Relaxed surfaces of Th5Na2C2N10 (P-3m1)

Miller indices refer to the conventional cell with roughly a = 3.9 Å, c = 23.3 Å. A slab's termination, or an adsorbate's site, needn't be the most stable one. Unless it was free, the lattice is the bulk crystal's, which may come from another functional.

A (0001) slab (2 C, 10 N, 2 Na and 5 Th atoms), relaxed in r2SCAN:
19
Lattice="3.9292 0 0 -1.9646 3.4028 0 0 0 36.4964" pbc="T T F"
Na 0 2.269 7.868
N 1.965 1.134 8.252
C 1.965 1.134 9.479
N 1.965 1.134 10.717
Th 0 0 12.25
N 0 2.269 12.831
N 0 0 14.661
Th 0 2.269 15.23
N 1.965 1.134 17.072
Th 0 0 18.248
N 0 2.269 19.424
Th 1.965 1.134 21.266
N 0 0 21.836
N 1.965 1.134 23.665
Th 0 0 24.246
N 0 2.269 25.78
C 0 2.269 27.017
N 0 2.269 28.244
Na 1.965 1.134 28.628

A (01-13) slab (8 C, 40 N, 8 Na and 20 Th atoms), relaxed in r2SCAN with the first 30 atoms held:
76
Lattice="3.9292 0 0 -1.9646 25.041 0 0 0 28.2306" pbc="T T F"
Th 1.965 16.789 11.9
C 0 13.799 11.993
N 1.965 22.117 12.006
N 1.965 4.484 12.425
N 0 12.68 12.492
N 1.965 9.586 12.631
Th 0 23.654 12.562
N 0 17.782 12.699
N 0 0.149 13.118
C 1.965 8.468 13.131
Th 0 5.477 13.224
Th 1.965 2.293 13.403
Na 0 10.456 13.485
N 1.965 7.339 13.635
N 0 20.378 14.024
N 0 3.276 14.206
N 1.965 16.315 14.596
Na 0 13.198 14.746
Th 1.965 21.36 14.828
Th 0 18.177 15.007
C 1.965 15.186 15.1
N 0 23.504 15.113
N 0 5.871 15.532
N 1.965 14.067 15.599
Th 0 0 15.669
N 0 10.974 15.738
N 1.965 19.17 15.806
N 1.965 1.537 16.225
C 0 9.855 16.238
Th 1.965 6.864 16.331
N 0 17.491 7.927
Na 0 10.19 8.338
N 1.965 13.636 8.387
Th 1.965 18.497 8.615
C 1.965 12.447 8.719
Th 0 15.414 8.831
N 1.965 11.266 9.078
N 0 2.987 9.411
N 0 8.147 9.422
N 0 20.947 9.407
N 1.965 16.345 9.596
Th 1.965 22.308 9.681
C 0 7.033 9.924
Th 1.965 4.021 10.102
N 0 23.954 10.197
Th 0 0.946 10.34
Na 1.965 8.949 10.342
N 0 5.907 10.452
N 1.965 18.896 10.878
N 1.965 1.862 11.138
N 0 14.914 11.448
Na 1.965 11.795 11.463
Th 0 19.942 11.686
Th 0 3.712 16.545
N 0 8.74 16.783
Na 1.965 11.859 16.767
N 1.965 21.792 17.092
N 1.965 4.758 17.352
N 0 17.747 17.779
Na 1.965 14.705 17.888
Th 0 22.708 17.891
N 1.965 24.741 18.034
Th 1.965 19.633 18.129
C 0 16.621 18.306
Th 1.965 1.346 18.55
N 1.965 7.309 18.634
N 0 2.707 18.823
N 0 15.507 18.809
N 0 20.667 18.82
N 1.965 12.388 19.153
Th 0 8.24 19.4
C 1.965 11.207 19.511
Th 1.965 5.157 19.616
N 1.965 10.018 19.843
Na 0 13.464 19.892
N 0 6.163 20.304

A (01-12) slab (8 C, 40 N, 8 Na and 20 Th atoms), relaxed in r2SCAN with the first 29 atoms held:
76
Lattice="3.9292 0 0 0 23.857 0 0 0 28.7881" pbc="T T F"
N 0 5.839 12.452
N 1.965 1.451 12.575
Na 0 13.205 12.626
N 0 20.418 12.846
N 1.965 16.316 12.884
Th 0 3.54 13.136
C 1.965 15.131 13.237
N 0 10.871 13.321
Th 1.965 6.72 13.373
Th 0 18.108 13.534
N 1.965 13.957 13.586
C 0 9.697 13.671
Th 1.965 21.288 13.771
N 0 8.512 14.023
N 1.965 4.409 14.061
Na 1.965 11.622 14.281
N 0 23.377 14.333
N 1.965 18.989 14.455
Th 1.965 0.971 15.084
N 1.965 6.81 15.713
N 0 2.422 15.836
Na 1.965 14.176 15.888
N 0 17.286 16.145
N 1.965 21.389 16.108
Th 1.965 4.51 16.398
C 0 16.102 16.498
Th 0 7.69 16.635
N 1.965 11.842 16.582
Th 1.965 19.079 16.795
N 0 21.806 8.682
Th 1.965 22.905 8.855
Na 1.965 12.017 9.193
N 1.965 4.751 9.271
N 0 0.808 9.608
N 0 15.317 9.681
N 1.965 19.111 9.668
Th 1.965 2.583 9.946
C 0 14.106 9.904
N 1.965 9.836 9.977
Th 0 5.68 10.084
N 0 12.896 10.15
C 1.965 8.677 10.354
Th 1.965 17.02 10.355
Th 0 20.139 10.356
N 1.965 7.498 10.753
N 0 3.467 10.88
Na 0 10.571 10.964
N 1.965 22.472 11.147
N 0 17.837 11.28
Th 0 23.827 11.833
N 0 14.937 16.884
Th 0 22.285 16.929
C 1.965 10.686 16.99
N 0 5.433 17.373
N 1.965 9.514 17.398
N 1.965 0.3 17.545
Na 0 12.581 17.712
N 0 19.989 17.79
Th 0 1.978 18.13
N 1.965 3.212 18.597
N 0 7.823 18.983
Na 0 15.238 19.22
N 0 22.567 19.332
Th 0 5.568 19.672
N 1.965 18.356 19.656
Th 1.965 8.65 19.864
C 1.965 17.146 19.957
Th 0 20.141 20.057
Th 1.965 23.228 20.097
N 0 12.817 20.155
N 1.965 15.962 20.24
C 0 11.597 20.358
N 1.965 6.471 20.487
N 0 10.377 20.533
N 1.965 21.173 20.785
Na 1.965 13.759 21.031

A (11-20) slab (12 C, 60 N, 12 Na and 30 Th atoms), relaxed in r2SCAN:
114
Lattice="6.8055 0 0 0 22.8658 0 0 0 25.4429" pbc="T T F"
N 2.333 10.007 7.434
Na 4.595 10.537 7.395
Na 2.211 12.329 7.395
N 4.473 12.859 7.434
C 2.111 8.814 7.611
C 4.695 14.051 7.611
N 6.651 3.694 7.812
N 4.499 5.401 7.823
N 1.87 7.623 7.844
N 4.936 15.243 7.844
N 2.307 17.465 7.823
N 0.154 19.172 7.812
Th 4.497 3.192 7.906
Th 6.714 5.962 7.875
Th 0.092 16.904 7.875
Th 2.308 19.674 7.906
Th 0 0 8.206
N 1.967 1.176 8.484
N 4.839 21.69 8.484
C 5.631 8.804 9.548
N 5.659 10.026 9.481
Na 1.212 10.387 9.527
Na 5.593 12.478 9.527
N 1.146 12.84 9.481
C 1.174 14.062 9.548
N 5.593 7.568 9.629
N 1.213 15.298 9.629
Th 1.08 3.04 9.732
N 1.038 5.502 9.729
Th 3.323 6.123 9.683
Th 3.483 16.743 9.683
N 5.768 17.363 9.729
Th 5.726 19.825 9.732
Th 3.403 0 9.838
N 5.735 1.358 9.791
N 3.409 3.691 9.758
N 3.396 19.174 9.758
N 1.07 21.508 9.791
Na 4.607 10.419 11.635
Na 2.198 12.447 11.635
N 4.478 5.55 11.697
N 2.192 7.606 11.717
C 2.214 8.843 11.69
N 2.238 10.068 11.666
N 4.567 12.798 11.666
C 4.592 14.023 11.69
N 4.613 15.259 11.717
N 2.328 17.316 11.697
Th 4.539 3.136 11.754
N 6.783 3.729 11.762
Th 6.749 6.096 11.754
Th 0.056 16.77 11.754
N 0.022 19.136 11.762
Th 2.267 19.73 11.754
Th 0 0 11.872
N 2.246 1.219 11.881
N 4.56 21.647 11.881
Th 3.403 0 13.571
N 5.649 1.219 13.562
N 1.157 21.647 13.562
Th 1.136 3.136 13.689
N 3.381 3.729 13.681
N 1.075 5.55 13.746
Th 3.346 6.096 13.688
N 5.595 7.606 13.726
N 1.211 15.259 13.726
Th 3.459 16.77 13.688
N 5.73 17.316 13.746
N 3.425 19.136 13.681
Th 5.669 19.73 13.689
C 5.617 8.843 13.753
N 5.641 10.068 13.777
Na 1.205 10.419 13.808
Na 5.601 12.447 13.808
N 1.164 12.798 13.777
C 1.189 14.023 13.753
Th 0 0 15.605
N 2.332 1.358 15.652
Th 4.483 3.04 15.711
N 0.006 3.691 15.684
N 4.44 5.502 15.714
N 2.365 17.363 15.714
N 6.799 19.174 15.684
Th 2.323 19.825 15.711
N 4.473 21.508 15.652
Th 6.726 6.123 15.76
N 2.19 7.568 15.814
N 4.616 15.298 15.814
Th 0.08 16.743 15.76
C 2.228 8.804 15.895
Na 4.615 10.387 15.916
Na 2.191 12.478 15.916
C 4.577 14.062 15.895
N 2.256 10.026 15.962
N 4.549 12.84 15.962
N 5.369 1.176 16.959
N 1.436 21.69 16.959
Th 3.403 0 17.237
Th 1.095 3.192 17.537
Th 5.711 19.674 17.537
N 3.248 3.694 17.631
N 1.096 5.401 17.62
Th 3.311 5.962 17.568
N 5.273 7.623 17.599
N 1.533 15.243 17.599
Th 3.494 16.904 17.568
N 5.709 17.465 17.62
N 3.557 19.172 17.631
C 5.513 8.814 17.832
C 1.292 14.051 17.832
N 5.736 10.007 18.009
Na 1.192 10.537 18.048
Na 5.613 12.329 18.048
N 1.07 12.859 18.009

A (11-21) slab (12 C, 60 N, 12 Na and 30 Th atoms), relaxed in r2SCAN with the first 42 atoms held:
114
Lattice="6.8055 0 0 3.4028 22.95 0 0 0 27.2066" pbc="T T F"
N 3.403 18.703 11.518
Th 5.671 19.27 11.567
N 7.94 21.105 11.725
Th 3.403 22.277 11.825
N 2.269 0.499 11.926
Th 4.537 2.334 12.084
N 6.806 2.902 12.133
N 4.537 4.725 12.289
Th 6.806 5.304 12.339
N 2.269 6.831 12.47
C 2.269 8.062 12.576
N 2.269 9.283 12.681
Na 4.537 9.727 12.719
Na 2.269 11.709 12.889
N 4.537 12.154 12.927
C 4.537 13.375 13.032
N 4.537 14.606 13.138
Th 6.806 16.133 13.269
N 9.074 16.712 13.319
N 6.806 18.535 13.476
Th 9.074 19.102 13.524
N 4.537 20.937 13.682
Th 6.806 22.109 13.783
N 5.671 0.331 13.883
Th 1.134 2.166 14.041
N 3.403 2.734 14.09
N 1.134 4.556 14.247
Th 3.403 5.135 14.296
N 5.671 6.662 14.427
C 5.671 7.894 14.533
N 5.671 9.114 14.638
Na 7.94 9.559 14.676
Na 5.671 11.541 14.847
N 7.94 11.986 14.885
C 7.94 13.207 14.99
N 7.94 14.438 15.096
Th 3.403 15.965 15.227
N 5.671 16.544 15.276
N 3.403 18.366 15.433
Th 5.671 18.934 15.482
N 7.94 20.769 15.639
Th 3.403 21.941 15.74
N 6.726 3.27 8.207
Th 4.556 2.709 8.333
Th 3.504 22.632 8.264
N 4.575 4.971 8.424
N 8.497 21.372 8.431
Th 6.765 5.508 8.47
N 2.32 9.637 8.54
Na 4.58 10.184 8.543
N 2.167 0.812 8.614
N 1.937 7.204 8.643
C 2.135 8.423 8.569
Na 2.206 11.976 8.693
N 4.468 12.503 8.786
C 4.642 13.688 9.055
N 4.835 14.868 9.373
Th 6.819 16.577 9.446
N 8.984 17.054 9.454
N 6.796 18.819 9.637
Th 9.015 19.42 9.595
Th 6.795 22.267 9.819
N 4.382 21.329 9.923
N 5.744 0.89 9.98
Th 1.165 2.464 10.077
N 3.448 3.156 10.197
N 1.081 4.913 10.308
Th 3.383 5.538 10.291
N 5.65 6.995 10.437
C 5.654 8.233 10.504
N 5.65 9.457 10.579
Na 7.996 9.86 10.618
Na 5.607 11.948 10.799
N 7.955 12.344 10.826
C 7.937 13.559 10.99
N 7.925 14.786 11.164
Th 3.397 16.285 11.196
N 5.704 16.883 11.387
N 2.347 0.125 15.945
Th 4.556 1.993 16.035
N 6.882 2.607 16.127
N 4.528 4.403 16.259
Th 6.804 5.045 16.305
N 2.256 6.482 16.495
C 2.261 7.716 16.642
N 2.257 8.931 16.778
Na 4.607 9.341 16.752
Na 2.209 11.443 16.921
N 4.554 11.841 17.008
C 4.544 13.06 17.119
N 4.54 14.296 17.233
N 5.433 0.037 17.256
Th 6.794 15.817 17.258
N 9.127 16.439 17.271
Th 9.16 18.792 17.395
Th 6.912 21.826 17.391
N 6.888 18.266 17.479
N 4.741 20.261 17.458
Th 1.11 2.036 17.976
N 3.27 2.475 18
Th 3.374 4.76 18.122
N 1.146 4.225 18.17
N 5.297 6.438 18.277
C 5.526 7.619 18.564
N 5.739 8.805 18.803
Na 7.997 9.351 18.876
N 8.182 14.141 18.916
Na 5.624 11.121 19.01
N 7.885 11.695 19.016
C 8.026 12.913 18.984
Th 3.37 15.781 19.099
N 5.503 16.429 19.055
Th 5.45 18.669 19.188
N 3.322 18.065 19.38
